Relaxed structures: I-42d CuAlSe2(101) on F-43m InP(110)

3 cells of CuAlSe2(101) on 4 of InP(110), with [13-1] along [1-1-1]; the film is strained by −0.5% and −4.6% in the plane and +2.2% along its normal. The learned potential PET-MAD placed the film on the substrate, for up to three pairs of terminations. DFT then relaxed up to 6 Å on each side of the interface, with the rest of the substrate held and the rest of the film rigid, and the same atoms of each slab alone.

The interface (30 Al, 30 Cu, 44 In, 44 P and 60 Se atoms), relaxed in r2SCAN+rVV10:
208
Lattice="8.3241 5.886 0 -8.3241 5.886 0 0 0 60.48" pbc="T T F"
P -2.083 4.235 6.687
P 2.079 4.235 6.687
P -2.083 10.121 6.687
P 2.079 10.121 6.687
In -4.165 5.468 7.348
In -0.003 5.468 7.348
In 4.159 5.468 7.348
In -0.003 11.354 7.348
In -2.079 2.93 8.908
In 2.084 2.93 8.908
In -2.079 8.816 8.908
In 2.084 8.816 8.908
P 0.002 1.466 9.007
P -4.16 7.352 9.007
P 0.002 7.352 9.007
P 4.164 7.352 9.007
P -2.08 4.383 11.041
P 2.082 4.383 11.041
P -2.08 10.269 11.041
P 2.082 10.269 11.041
In -4.16 5.865 11.101
In 0.002 5.865 11.101
In 4.164 5.865 11.101
In 0.002 11.752 11.101
P 0 1.472 13.147
In -2.081 2.943 13.147
In 2.081 2.943 13.147
P -4.162 7.357 13.147
P 0 7.358 13.147
P 4.162 7.357 13.147
In -2.081 8.829 13.147
In 2.081 8.829 13.147
In 0 0 15.228
P -6.243 4.414 15.228
P -2.081 4.415 15.228
P 2.081 4.415 15.228
P 6.243 4.414 15.228
In -4.162 5.886 15.228
In 0 5.886 15.228
In 4.162 5.886 15.228
P 0 1.472 17.31
In -2.081 2.943 17.31
In 2.081 2.943 17.31
P -4.162 7.357 17.31
P 0 7.358 17.31
P 4.162 7.357 17.31
In -2.081 8.829 17.31
In 2.081 8.829 17.31
In 0 0 19.391
P -6.243 4.414 19.391
P -2.081 4.415 19.391
P 2.081 4.415 19.391
P 6.243 4.414 19.391
In -4.162 5.886 19.391
In 0 5.886 19.391
In 4.162 5.886 19.391
P 0 1.472 21.472
In -2.081 2.943 21.472
In 2.081 2.943 21.472
P -4.162 7.357 21.472
P 0 7.358 21.472
P 4.162 7.357 21.472
In -2.081 8.829 21.472
In 2.081 8.829 21.472
P 2.113 4.423 23.53
P 6.242 4.465 23.495
In -4.186 5.818 23.495
In 0.002 5.815 23.481
In 0.014 0.028 23.572
P -2.094 4.369 23.607
In 4.166 5.946 23.591
P 2.057 10.253 23.603
In -2.069 8.719 25.424
P -4.184 7.347 25.506
P 0.025 7.314 25.511
P -0.026 1.562 25.65
In 2.113 2.957 25.608
P 4.181 7.382 25.75
In -2.098 3.036 25.83
In 2.041 8.828 25.765
In -0.071 11.552 27.432
In 4.312 5.542 27.51
In 0.133 5.773 27.48
In -4.248 5.869 27.539
P -1.99 9.955 27.568
P 2.142 4.316 27.742
P -2.112 4.583 27.944
P 2.029 10.269 27.869
Cu -1.248 8.822 29.26
Cu 2.02 3.003 29.454
Cu -2.941 3.257 29.542
Se 6.243 6.927 29.513
Se -5.118 6.945 29.832
Se 0.188 7.072 29.795
Cu -6.55 4.934 30.095
Cu -1.276 5.065 30.126
Cu 4.85 5.458 30.645
Se 3.369 9.162 30.97
Se 0.318 3.397 31.058
Se -2.477 9.27 31.235
Al 1.76 7.475 31.528
Al -0.997 1.48 31.593
Al -3.819 7.387 31.736
Se -7.844 5.547 32.098
Se 3.119 5.649 32.215
Se -2.35 5.601 32.267
Al -3.735 3.793 32.948
Al 1.753 3.819 32.908
Al -0.938 9.727 32.965
Se -2.315 1.977 33.535
Se 0.478 7.924 33.512
Se -5.195 7.907 33.601
Cu -6.649 6.072 34.123
Cu 4.486 6.114 34.146
Cu -1.004 6.148 34.172
Se -5.109 4.348 34.817
Se 0.441 4.348 34.817
Se 5.99 4.348 34.817
Cu -1.035 2.577 35.451
Cu -3.81 8.463 35.451
Cu 1.739 8.463 35.451
Se 0.436 0.815 36.108
Se -2.338 6.701 36.108
Se 3.211 6.701 36.108
Al -3.774 4.927 36.709
Al 1.775 4.927 36.709
Al -1 10.813 36.709
Se -2.36 3.145 37.36
Se 3.19 3.145 37.36
Se 0.415 9.031 37.36
Al 1.774 1.366 38.009
Al -1.001 7.252 38.009
Al 4.548 7.252 38.009
Se -5.112 5.477 38.611
Se 0.438 5.477 38.611
Se 5.987 5.477 38.611
Cu -1.037 3.717 39.268
Cu 4.513 3.717 39.268
Cu 1.738 9.603 39.268
Se 0.441 1.946 39.902
Se -2.334 7.832 39.902
Se 3.215 7.832 39.902
Cu -3.81 6.061 40.536
Cu 1.739 6.062 40.536
Cu 7.289 6.062 40.536
Se -2.338 4.299 41.193
Se 3.211 4.299 41.193
Se 0.437 10.185 41.193
Al 1.775 2.525 41.794
Al -0.999 8.411 41.794
Al 4.55 8.411 41.794
Se -5.134 6.63 42.445
Se 0.415 6.63 42.445
Se 5.964 6.63 42.445
Al -6.55 4.85 43.094
Al -1.001 4.85 43.094
Al 4.549 4.85 43.094
Se 0.438 3.075 43.697
Se -2.337 8.961 43.697
Se 3.212 8.961 43.697
Cu -1.037 1.315 44.353
Cu -3.812 7.201 44.353
Cu 1.738 7.201 44.353
Se -2.334 5.43 44.988
Se 3.215 5.43 44.988
Se 0.441 11.316 44.988
Cu -3.81 3.66 45.622
Cu 1.739 3.66 45.622
Cu -1.035 9.546 45.622
Se -2.338 1.898 46.279
Se -5.113 7.784 46.279
Se 0.437 7.784 46.279
Al -6.549 6.009 46.88
Al -1 6.009 46.88
Al 4.55 6.009 46.88
Se -5.134 4.228 47.53
Se 0.415 4.228 47.53
Se 5.964 4.228 47.53
Al -1.001 2.448 48.18
Al -3.776 8.334 48.18
Al 1.774 8.334 48.18
Se 0.408 0.64 48.761
Se -2.367 6.526 48.761
Se 3.182 6.526 48.761
Cu -3.765 4.717 49.486
Cu 1.784 4.717 49.486
Cu -0.99 10.603 49.486
Se -2.352 2.89 50.078
Se 3.198 2.89 50.078
Se 0.423 8.776 50.078
Cu 1.558 1.204 50.783
Cu -1.216 7.09 50.783
Cu 4.333 7.09 50.783
Se -5.247 5.273 51.263
Se 0.302 5.273 51.263
Se 5.852 5.273 51.263
Al -1.011 3.392 52.024
Al 4.539 3.392 52.024
Al 1.764 9.278 52.024
Al -3.342 5.612 52.575
Al 2.207 5.612 52.575
Al 7.756 5.612 52.575
Se 0.492 1.763 52.826
Se -2.283 7.649 52.826
Se 3.267 7.649 52.826
Se -2.396 3.949 53.821
Se 3.154 3.949 53.821
Se 0.379 9.835 53.821

The strained slab of I-42d CuAlSe2(101) alone (30 Al, 30 Cu and 60 Se atoms), relaxed in r2SCAN+rVV10:
120
Lattice="8.3241 5.886 0 -8.3241 5.886 0 0 0 38.4" pbc="T T F"
Se -4.709 6.808 6.97
Se 0.84 6.808 6.97
Se 6.389 6.808 6.97
Cu 1.958 2.216 7.711
Cu -0.817 8.102 7.711
Cu 4.733 8.102 7.711
Cu -6.205 5.614 8.317
Cu -0.656 5.614 8.317
Cu 4.894 5.614 8.317
Se 0.315 3.416 8.69
Se -2.46 9.302 8.69
Se 3.09 9.302 8.69
Al -1.105 1.505 9.105
Al -3.88 7.391 9.105
Al 1.67 7.391 9.105
Se -7.943 5.668 9.89
Se -2.393 5.667 9.89
Se 3.156 5.667 9.89
Al -3.755 3.814 10.536
Al 1.794 3.814 10.536
Al -0.98 9.7 10.536
Se -2.333 2.026 11.124
Se -5.107 7.911 11.124
Se 0.442 7.911 11.124
Cu -6.571 6.142 11.794
Cu -1.021 6.142 11.794
Cu 4.528 6.142 11.794
Se -5.112 4.347 12.422
Se 0.437 4.347 12.422
Se 5.986 4.347 12.422
Cu -1.039 2.576 13.056
Cu -3.814 8.462 13.056
Cu 1.736 8.462 13.056
Se 0.433 0.814 13.713
Se -2.342 6.7 13.713
Se 3.208 6.7 13.713
Al -3.778 4.926 14.314
Al 1.772 4.926 14.314
Al -1.003 10.812 14.314
Se -2.363 3.144 14.965
Se 3.186 3.144 14.965
Se 0.411 9.03 14.965
Al 1.77 1.365 15.614
Al -1.005 7.25 15.614
Al 4.545 7.251 15.614
Se -5.115 5.476 16.216
Se 0.434 5.476 16.216
Se 5.983 5.476 16.216
Cu -1.04 3.716 16.873
Cu 4.509 3.716 16.873
Cu 1.734 9.602 16.873
Se 0.437 1.945 17.507
Se -2.338 7.831 17.507
Se 3.212 7.831 17.507
Cu -3.814 6.06 18.142
Cu 1.736 6.06 18.142
Cu 7.285 6.06 18.142
Se -2.342 4.298 18.799
Se 3.208 4.298 18.799
Se 0.433 10.184 18.799
Al 1.771 2.524 19.399
Al -1.003 8.41 19.399
Al 4.546 8.41 19.399
Se -5.138 6.629 20.05
Se 0.411 6.629 20.05
Se 5.961 6.629 20.05
Al -6.554 4.849 20.7
Al -1.005 4.849 20.7
Al 4.545 4.849 20.7
Se 0.434 3.074 21.302
Se -2.341 8.96 21.302
Se 3.209 8.96 21.302
Cu -1.04 1.314 21.958
Cu -3.815 7.2 21.958
Cu 1.734 7.2 21.958
Se -2.338 5.429 22.593
Se 3.212 5.429 22.593
Se 0.437 11.315 22.593
Cu -3.814 3.659 23.227
Cu 1.736 3.659 23.227
Cu -1.039 9.545 23.227
Se -2.342 1.896 23.884
Se -5.117 7.782 23.884
Se 0.433 7.782 23.884
Al -6.553 6.008 24.485
Al -1.003 6.008 24.485
Al 4.546 6.008 24.485
Se -5.138 4.227 25.136
Se 0.411 4.227 25.136
Se 5.961 4.227 25.136
Al -1.005 2.447 25.785
Al -3.779 8.333 25.785
Al 1.77 8.333 25.785
Se 0.404 0.639 26.366
Se -2.371 6.525 26.366
Se 3.179 6.525 26.366
Cu -3.769 4.716 27.091
Cu 1.78 4.716 27.091
Cu -0.994 10.602 27.091
Se -2.355 2.889 27.683
Se 3.194 2.889 27.683
Se 0.419 8.775 27.683
Cu 1.555 1.202 28.388
Cu -1.22 7.089 28.388
Cu 4.329 7.089 28.388
Se -5.251 5.272 28.868
Se 0.299 5.272 28.868
Se 5.848 5.272 28.868
Al -1.014 3.391 29.629
Al 4.535 3.391 29.629
Al 1.76 9.277 29.629
Al -3.346 5.611 30.18
Al 2.203 5.611 30.18
Al 7.753 5.611 30.18
Se 0.488 1.762 30.431
Se -2.286 7.648 30.431
Se 3.263 7.648 30.431
Se -2.4 3.948 31.426
Se 3.15 3.948 31.426
Se 0.375 9.834 31.426

The interface (30 Al, 30 Cu, 44 In, 44 P and 60 Se atoms), relaxed in r2SCAN+rVV10:
208
Lattice="8.3241 5.886 0 -8.3241 5.886 0 0 0 60.48" pbc="T T F"
P -2.083 4.235 6.657
P 2.079 4.235 6.657
P -2.083 10.121 6.657
P 2.079 10.121 6.657
In -4.165 5.468 7.318
In -0.003 5.468 7.318
In 4.159 5.468 7.318
In -0.003 11.354 7.318
In -2.079 2.93 8.877
In 2.084 2.93 8.877
In -2.079 8.816 8.877
In 2.084 8.816 8.877
P 0.002 1.466 8.977
P -4.16 7.352 8.977
P 0.002 7.352 8.977
P 4.164 7.352 8.977
P -2.08 4.383 11.011
P 2.082 4.383 11.011
P -2.08 10.269 11.011
P 2.082 10.269 11.011
In -4.16 5.865 11.071
In 0.002 5.865 11.071
In 4.164 5.865 11.071
In 0.002 11.752 11.071
P 0 1.472 13.117
In -2.081 2.943 13.117
In 2.081 2.943 13.117
P -4.162 7.357 13.117
P 0 7.358 13.117
P 4.162 7.357 13.117
In -2.081 8.829 13.117
In 2.081 8.829 13.117
In 0 0 15.198
P -6.243 4.414 15.198
P -2.081 4.415 15.198
P 2.081 4.415 15.198
P 6.243 4.414 15.198
In -4.162 5.886 15.198
In 0 5.886 15.198
In 4.162 5.886 15.198
P 0 1.472 17.279
In -2.081 2.943 17.279
In 2.081 2.943 17.279
P -4.162 7.357 17.279
P 0 7.358 17.279
P 4.162 7.357 17.279
In -2.081 8.829 17.279
In 2.081 8.829 17.279
In 0 0 19.36
P -6.243 4.414 19.36
P -2.081 4.415 19.36
P 2.081 4.415 19.36
P 6.243 4.414 19.36
In -4.162 5.886 19.36
In 0 5.886 19.36
In 4.162 5.886 19.36
P 0 1.472 21.441
In -2.081 2.943 21.441
In 2.081 2.943 21.441
P -4.162 7.357 21.441
P 0 7.358 21.441
P 4.162 7.357 21.441
In -2.081 8.829 21.441
In 2.081 8.829 21.441
P -2.096 4.463 23.484
In -4.202 5.876 23.503
In 4.182 5.867 23.499
P -2.072 10.252 23.54
P 2.053 10.265 23.54
In -0.013 11.745 23.472
P 2.107 4.407 23.553
In 0.023 5.891 23.568
P 0.004 1.67 25.371
In -2.148 2.983 25.536
P 4.11 7.411 25.54
In 2.198 2.916 25.645
P -4.107 7.293 25.599
In -2.033 8.814 25.685
In 1.98 8.818 25.663
P 0.003 7.22 25.781
In 8.106 5.987 27.262
In 4.273 5.745 27.414
P 1.833 10.451 27.613
P -2.183 4.312 27.708
In -4.26 5.792 27.673
P -1.984 10.242 27.74
In 0.109 5.599 27.829
P 2.281 4.207 27.874
Se 2.464 7.447 29.332
Se -3.326 7.678 29.323
Se -0.186 1.756 29.408
Al 1.429 9.519 29.778
Al -1.771 3.463 29.866
Al 3.478 3.577 29.906
Se 5.044 5.28 30.591
Se -0.43 5.381 30.571
Se -5.745 5.399 30.816
Al -1.842 7.219 31.152
Al 3.712 7.06 31.3
Al 1.016 1.162 31.359
Se -0.302 9.007 31.505
Se -3.143 3.011 31.769
Se 2.297 3.086 31.909
Cu 6.531 4.757 32.423
Cu 0.928 4.941 32.504
Cu -4.428 4.814 32.702
Se -3.1 6.73 33.125
Se -0.442 0.72 33.171
Se 2.332 6.736 33.198
Cu 0.774 8.552 33.624
Cu -1.846 2.577 33.737
Cu -4.606 8.484 33.754
Se -5.954 4.32 34.446
Se -0.392 4.348 34.413
Se 5.189 4.363 34.401
Al -7.343 6.162 35.02
Al -1.794 6.162 35.02
Al 3.756 6.162 35.02
Se 2.396 2.057 35.671
Se -0.379 7.943 35.671
Se 5.17 7.943 35.671
Al -4.57 3.837 36.32
Al 0.979 3.837 36.32
Al -1.795 9.723 36.32
Se -3.131 5.612 36.923
Se 2.418 5.612 36.923
Se -0.356 11.498 36.923
Cu -1.831 1.486 37.579
Cu -4.606 7.372 37.579
Cu 0.944 7.372 37.579
Se -0.354 3.257 38.213
Se -3.128 9.143 38.213
Se 2.421 9.143 38.213
Cu -1.829 5.027 38.848
Cu 3.72 5.027 38.848
Cu 0.945 10.913 38.848
Se -5.907 6.79 39.505
Se -0.358 6.79 39.505
Se 5.192 6.79 39.505
Al 0.981 2.678 40.105
Al -1.794 8.564 40.105
Al 3.756 8.564 40.105
Se -3.154 4.459 40.756
Se 2.395 4.459 40.756
Se -0.379 10.345 40.756
Al -4.57 6.239 41.406
Al 0.98 6.239 41.406
Al 6.529 6.239 41.406
Se -0.356 2.127 42.008
Se -3.131 8.014 42.008
Se 2.418 8.014 42.008
Cu -1.831 3.888 42.665
Cu 3.718 3.888 42.665
Cu 0.944 9.774 42.665
Se -5.903 5.658 43.299
Se -0.354 5.658 43.299
Se 5.196 5.658 43.299
Cu 0.945 1.543 43.933
Cu -1.829 7.429 43.933
Cu 3.72 7.429 43.933
Se -3.132 3.305 44.59
Se 2.417 3.305 44.59
Se -0.358 9.191 44.59
Al -4.568 5.079 45.191
Al 0.981 5.079 45.191
Al 6.53 5.079 45.191
Se -0.379 0.975 45.842
Se -3.154 6.861 45.842
Se 2.395 6.861 45.842
Al -1.795 2.754 46.491
Al 3.754 2.754 46.491
Al 0.979 8.64 46.491
Se -5.906 4.529 47.093
Se -0.356 4.529 47.093
Se 5.193 4.529 47.093
Cu -7.38 6.289 47.75
Cu -1.831 6.289 47.75
Cu 3.718 6.289 47.75
Se 2.421 2.174 48.384
Se -0.354 8.06 48.384
Se 5.196 8.06 48.384
Cu -4.588 3.968 49.01
Cu 0.961 3.968 49.01
Cu -1.814 9.854 49.01
Se -3.125 5.737 49.681
Se 2.425 5.737 49.681
Se 7.974 5.737 49.681
Al -1.766 1.641 50.273
Al -4.541 7.527 50.273
Al 1.008 7.527 50.273
Se -0.406 3.493 50.911
Se -3.181 9.379 50.911
Se 2.369 9.379 50.911
Al -1.889 5.22 51.701
Al 3.66 5.22 51.701
Al 0.885 11.106 51.701
Se -6.032 7.142 52.1
Se -0.482 7.142 52.1
Se 5.067 7.142 52.1
Cu -4.207 3.453 52.482
Cu 1.343 3.453 52.482
Cu -1.432 9.339 52.482
Cu -4.387 5.928 53.045
Cu 1.162 5.928 53.045
Cu 6.711 5.928 53.045
Se -2.731 4.654 53.835
Se 2.818 4.654 53.835
Se 0.044 10.54 53.835

The strained slab of I-42d CuAlSe2(101) alone (30 Al, 30 Cu and 60 Se atoms), relaxed in r2SCAN+rVV10:
120
Lattice="8.3241 5.886 0 -8.3241 5.886 0 0 0 38.4" pbc="T T F"
Se -0.408 1.792 6.955
Se -3.183 7.678 6.954
Se 2.367 7.678 6.954
Se -5.849 5.481 7.968
Se -0.3 5.481 7.968
Se 5.25 5.481 7.968
Al -1.369 3.443 8.206
Al 4.18 3.443 8.206
Al 1.405 9.329 8.206
Al 0.969 1.225 8.758
Al -1.806 7.111 8.758
Al 3.744 7.111 8.758
Se -3.27 3.11 9.52
Se 2.279 3.11 9.52
Se -0.496 8.996 9.52
Cu -4.761 4.939 10.011
Cu 0.789 4.939 10.011
Cu 6.338 4.939 10.011
Se -0.368 0.738 10.706
Se -3.143 6.624 10.706
Se 2.406 6.624 10.706
Cu -1.801 2.557 11.305
Cu -4.575 8.443 11.305
Cu 0.974 8.442 11.305
Se -5.933 4.357 12.019
Se -0.383 4.357 12.019
Se 5.166 4.358 12.019
Al -7.342 6.168 12.613
Al -1.792 6.168 12.613
Al 3.757 6.168 12.613
Se 2.397 2.063 13.264
Se -0.378 7.949 13.264
Se 5.171 7.949 13.264
Al -4.569 3.843 13.913
Al 0.981 3.843 13.913
Al -1.794 9.729 13.913
Se -3.13 5.617 14.516
Se 2.42 5.617 14.516
Se -0.355 11.503 14.516
Cu -1.83 1.491 15.172
Cu -4.604 7.377 15.172
Cu 0.945 7.377 15.172
Se -0.352 3.262 15.807
Se -3.127 9.148 15.807
Se 2.422 9.148 15.807
Cu -1.828 5.033 16.441
Cu 3.721 5.033 16.441
Cu 0.947 10.919 16.441
Se -5.906 6.795 17.098
Se -0.356 6.795 17.098
Se 5.193 6.795 17.098
Al 0.982 2.683 17.699
Al -1.792 8.569 17.699
Al 3.757 8.569 17.699
Se -3.153 4.465 18.349
Se 2.397 4.465 18.349
Se -0.378 10.351 18.349
Al -4.569 6.244 18.999
Al 0.981 6.244 18.999
Al 6.53 6.244 18.999
Se -0.355 2.133 19.601
Se -3.13 8.019 19.601
Se 2.42 8.019 19.601
Cu -1.83 3.893 20.258
Cu 3.72 3.893 20.258
Cu 0.945 9.779 20.258
Se -5.902 5.664 20.892
Se -0.352 5.664 20.892
Se 5.197 5.664 20.892
Cu 0.947 1.548 21.526
Cu -1.828 7.434 21.526
Cu 3.721 7.434 21.526
Se -3.131 3.311 22.183
Se 2.418 3.311 22.183
Se -0.356 9.197 22.183
Al -4.567 5.085 22.784
Al 0.982 5.085 22.784
Al 6.532 5.085 22.784
Se -0.378 0.98 23.435
Se -3.153 6.866 23.435
Se 2.397 6.866 23.435
Al -1.794 2.76 24.084
Al 3.755 2.76 24.084
Al 0.981 8.646 24.084
Se -5.905 4.535 24.687
Se -0.355 4.535 24.687
Se 5.194 4.535 24.687
Cu -7.379 6.295 25.343
Cu -1.83 6.295 25.343
Cu 3.72 6.295 25.343
Se 2.422 2.179 25.977
Se -0.352 8.066 25.977
Se 5.197 8.066 25.977
Cu -4.587 3.974 26.603
Cu 0.962 3.974 26.603
Cu -1.812 9.86 26.603
Se -3.123 5.742 27.274
Se 2.426 5.742 27.274
Se 7.975 5.742 27.274
Al -1.765 1.646 27.866
Al -4.54 7.532 27.866
Al 1.01 7.532 27.866
Se -0.405 3.498 28.504
Se -3.179 9.384 28.504
Se 2.37 9.384 28.504
Al -1.888 5.226 29.294
Al 3.662 5.226 29.294
Al 0.887 11.112 29.294
Se -6.03 7.148 29.693
Se -0.481 7.148 29.693
Se 5.068 7.148 29.693
Cu -4.205 3.459 30.075
Cu 1.344 3.459 30.075
Cu -1.431 9.345 30.075
Cu -4.386 5.934 30.638
Cu 1.163 5.934 30.638
Cu 6.713 5.934 30.638
Se -2.73 4.659 31.428
Se 2.82 4.659 31.428
Se 0.045 10.545 31.428
